Relaxed crystal structures

BaTa2S4 (Pmm2), relaxed in r2SCAN+rVV10:
{"group": "Pmm2", "cell": {"a": 6.727, "b": 7.776, "c": 5.845}, "sites": [["Ba", "1b", 0, 0.5, 0.315], ["Ba", "1d", 0.5, 0.5, 0.7099], ["Ta", "1a", 0, 0, 0.3406], ["Ta", "1c", 0.5, 0, 0.3507], ["Ta", "2e", 0.2535, 0, 0.8482], ["S", "2g", 0, 0.1983, 0.0017], ["S", "2h", 0.5, 0.2004, 0.0266], ["S", "4i", 0.2485, 0.1995, 0.5138]]}

Ba2PtS3 (Immm), relaxed in r2SCAN+rVV10:
{"group": "Immm", "cell": {"a": 4.388, "b": 4.712, "c": 15.47}, "sites": [["Ba", "4i", 0, 0, 0.3557], ["Pt", "2a", 0, 0, 0], ["S", "2d", 0.5, 0, 0.5], ["S", "4i", 0, 0, 0.1544]]}

BaHfS3 (P63mc), relaxed in r2SCAN:
{"group": "P6_3mc", "cell": {"a": 6.911, "c": 6.208}, "sites": [["Ba", "2b", "1/3", "2/3", 0], ["Hf", "2a", 0, 0, 0.2018], ["S", "6c", 0.1675, 0.8325, 0.4519]]}

BaSb2S4 (C2/m), relaxed in r2SCAN+rVV10:
{"group": "I2/m", "cell": {"a": 4.25, "b": 3.929, "c": 22.082, "beta": 82.24}, "sites": [["Ba", "2a", 0, 0, 0], ["Sb", "4i", -0.0384, 0, 0.6761], ["S", "4i", -0.0436, 0, 0.568], ["S", "4i", 0.8462, 0, 0.1742]]}

BaS2 (I4/mcm), relaxed in r2SCAN:
{"group": "I4/mcm", "cell": {"a": 6.368, "c": 8.214}, "sites": [["Ba", "4a", 0, 0, 0.25], ["S", "8h", 0.1173, 0.6173, 0]]}

Ba3HfS5 (P4/mmm), relaxed in r2SCAN+rVV10:
{"group": "P4/mmm", "cell": {"a": 4.849, "c": 11.141}, "sites": [["Hf", "1a", 0, 0, 0], ["Ba", "1b", 0, 0, 0.5], ["Ba", "2h", 0.5, 0.5, 0.2095], ["S", "2f", 0, 0.5, 0], ["S", "2g", 0, 0, 0.2299], ["S", "1d", 0.5, 0.5, 0.5]]}

Ba3HfS5 (I4/mcm), relaxed in r2SCAN+rVV10:
{"group": "I4/mcm", "cell": {"a": 6.745, "c": 22.748}, "sites": [["Ba", "4a", 0, 0, 0.25], ["Ba", "8g", 0, 0.5, 0.1097], ["Hf", "4c", 0, 0, 0], ["S", "4b", 0, 0.5, 0.25], ["S", "8f", 0, 0, 0.1146], ["S", "8h", 0.1922, 0.6922, 0]]}
